Relaxed structures: Ba2NH

In Ba2NH, a fraction x of the Ba atoms was replaced by Sr. Every composition used one cell of 12 atoms with 6 of these sites, and the atoms and the lattice relaxed.

Ba2NH (P-3m1), relaxed in PBEsol (VASP):
{"group": "P-3m1", "cell": {"a": 3.859, "c": 6.771}, "sites": [["Ba", "2d", "1/3", "2/3", 0.7242], ["H", "1a", 0, 0, 0], ["N", "1b", 0, 0, 0.5]]}

Sr2NH (P-3m1), relaxed in PBEsol (VASP):
{"group": "P-3m1", "cell": {"a": 3.69, "c": 6.465}, "sites": [["H", "1a", 0, 0, 0], ["N", "1b", 0, 0, 0.5], ["Sr", "2d", "1/3", "2/3", 0.2847]]}
